Relaxed crystal structures

LiSc2SbTe2 (P-3m1), relaxed in r2SCAN:
{"group": "P-3m1", "cell": {"a": 4.158, "c": 10.404}, "sites": [["Li", "1a", 0, 0, 0], ["Te", "2d", "1/3", "2/3", 0.1732], ["Sc", "2d", "2/3", "1/3", 0.3344], ["Sb", "1b", 0, 0, 0.5]]}

Sc2SnTe (R-3m), relaxed in PBE:
{"group": "R-3m", "cell": {"a": 4.155, "c": 20.725}, "sites": [["Sn", "3a", 0, 0, 0], ["Te", "3b", 0, 0, 0.5], ["Sc", "6c", 0, 0, 0.2538]]}

Li3Sc3Ni2Sn3 (P3m1), relaxed in r2SCAN:
{"group": "P3m1", "cell": {"a": 4.453, "c": 10.879}, "sites": [["Sn", "1a", 0, 0, 0], ["Sc", "1a", 0, 0, 0.4925], ["Li", "1a", 0, 0, 0.7466], ["Sn", "1c", "2/3", "1/3", 0.3296], ["Ni", "1c", "2/3", "1/3", 0.5844], ["Sc", "1c", "2/3", "1/3", 0.8293], ["Li", "1c", "2/3", "1/3", 0.0746], ["Sn", "1b", "1/3", "2/3", 0.6655], ["Ni", "1b", "1/3", "2/3", 0.9157], ["Sc", "1b", "1/3", "2/3", 0.172], ["Li", "1b", "1/3", "2/3", 0.4223]]}

Li3Sc3Ni2Pb3 (P3m1), relaxed in r2SCAN:
{"group": "P3m1", "cell": {"a": 4.518, "c": 11.002}, "sites": [["Pb", "1a", 0, 0, 0], ["Sc", "1a", 0, 0, 0.4887], ["Li", "1a", 0, 0, 0.7442], ["Pb", "1c", "2/3", "1/3", 0.3228], ["Ni", "1c", "2/3", "1/3", 0.5791], ["Sc", "1c", "2/3", "1/3", 0.8246], ["Li", "1c", "2/3", "1/3", 0.069], ["Pb", "1b", "1/3", "2/3", 0.6612], ["Ni", "1b", "1/3", "2/3", 0.9119], ["Sc", "1b", "1/3", "2/3", 0.1666], ["Li", "1b", "1/3", "2/3", 0.4175]]}

Li3Sc3Pd2Sn3 (P3m1), relaxed in r2SCAN:
{"group": "P3m1", "cell": {"a": 4.562, "c": 11.113}, "sites": [["Sn", "1a", 0, 0, 0], ["Sc", "1a", 0, 0, 0.4771], ["Li", "1a", 0, 0, 0.7379], ["Sn", "1c", "2/3", "1/3", 0.3164], ["Pd", "1c", "2/3", "1/3", 0.5739], ["Sc", "1c", "2/3", "1/3", 0.8221], ["Li", "1c", "2/3", "1/3", 0.0667], ["Sn", "1b", "1/3", "2/3", 0.6564], ["Pd", "1b", "1/3", "2/3", 0.908], ["Sc", "1b", "1/3", "2/3", 0.1673], ["Li", "1b", "1/3", "2/3", 0.4147]]}

Li3Sc3Ni2Sn3 (I-4m2), relaxed in r2SCAN:
{"group": "I-4m2", "cell": {"a": 4.453, "c": 18.923}, "sites": [["Li", "2b", 0, 0, 0.5], ["Li", "4e", 0, 0, 0.1686], ["Ni", "4e", 0, 0, 0.3315], ["Sn", "4f", 0, 0.5, 0.0836], ["Sn", "2d", 0, 0.5, 0.75], ["Sc", "2c", 0, 0.5, 0.25], ["Sc", "4f", 0, 0.5, 0.5827]]}

Li3Sc3Ni2Sn3 (Imm2), relaxed in r2SCAN:
{"group": "Imm2", "cell": {"a": 4.442, "b": 13.328, "c": 6.316}, "sites": [["Ni", "4d", 0, 0.3311, 0], ["Li", "2a", 0, 0, 0.498], ["Li", "4d", 0, 0.3252, 0.51], ["Sn", "4d", 0, 0.1667, 0.2544], ["Sn", "2b", 0, 0.5, 0.251], ["Sc", "4d", 0, 0.1603, 0.7609], ["Sc", "2b", 0, 0.5, 0.742]]}

Li3Sc3Ni2Ge3 (P3m1), relaxed in PBE:
{"group": "P3m1", "cell": {"a": 4.272, "c": 10.434}, "sites": [["Ge", "1a", 0, 0, 0], ["Sc", "1a", 0, 0, 0.4846], ["Li", "1a", 0, 0, 0.7423], ["Ge", "1c", "2/3", "1/3", 0.3316], ["Ni", "1c", "2/3", "1/3", 0.5837], ["Sc", "1c", "2/3", "1/3", 0.8308], ["Li", "1c", "2/3", "1/3", 0.0765], ["Ge", "1b", "1/3", "2/3", 0.6664], ["Ni", "1b", "1/3", "2/3", 0.9206], ["Sc", "1b", "1/3", "2/3", 0.1791], ["Li", "1b", "1/3", "2/3", 0.4279]]}

AgSc2SbTe2 (P3m1), relaxed in PBE:
{"group": "P3m1", "cell": {"a": 4.184, "c": 11.187}, "sites": [["Ag", "1c", "2/3", "1/3", 0.07], ["Te", "1b", "1/3", "2/3", 0.2112], ["Sc", "1a", 0, 0, 0.3647], ["Sb", "1c", "2/3", "1/3", 0.5142], ["Sc", "1b", "1/3", "2/3", 0.6778], ["Te", "1c", "2/3", "1/3", 0.8272]]}

LaScAs2 (R-3m), relaxed in PBE:
{"group": "R-3m", "cell": {"a": 4.146, "c": 20.115}, "sites": [["La", "3a", 0, 0, 0], ["Sc", "3b", 0, 0, 0.5], ["As", "6c", 0, 0, 0.2404]]}

CaScSbTe (R3m), relaxed in PBE:
{"group": "R3m", "cell": {"a": 4.312, "c": 21.683}, "sites": [["Ca", "3a", 0, 0, 0], ["Sc", "3a", 0, 0, 0.5075], ["Sb", "3a", 0, 0, 0.2448], ["Te", "3a", 0, 0, 0.7598]]}

Li3Sc3Pt2Sn3 (P3m1), relaxed in r2SCAN:
{"group": "P3m1", "cell": {"a": 4.557, "c": 11.089}, "sites": [["Sn", "1a", 0, 0, 0], ["Sc", "1a", 0, 0, 0.4764], ["Li", "1a", 0, 0, 0.7382], ["Sn", "1c", "2/3", "1/3", 0.3129], ["Pt", "1c", "2/3", "1/3", 0.5735], ["Sc", "1c", "2/3", "1/3", 0.8204], ["Li", "1c", "2/3", "1/3", 0.063], ["Sn", "1b", "1/3", "2/3", 0.6546], ["Pt", "1b", "1/3", "2/3", 0.906], ["Sc", "1b", "1/3", "2/3", 0.1648], ["Li", "1b", "1/3", "2/3", 0.4126]]}

Li3Sc3Pt2Sn3 (Imm2), relaxed in r2SCAN:
{"group": "Imm2", "cell": {"a": 4.515, "b": 13.528, "c": 6.505}, "sites": [["Pt", "4d", 0, 0.3305, 0], ["Li", "2a", 0, 0, 0.5014], ["Li", "4d", 0, 0.3171, 0.5087], ["Sn", "4d", 0, 0.16, 0.2451], ["Sn", "2b", 0, 0.5, 0.265], ["Sc", "4d", 0, 0.1567, 0.7657], ["Sc", "2b", 0, 0.5, 0.7337]]}
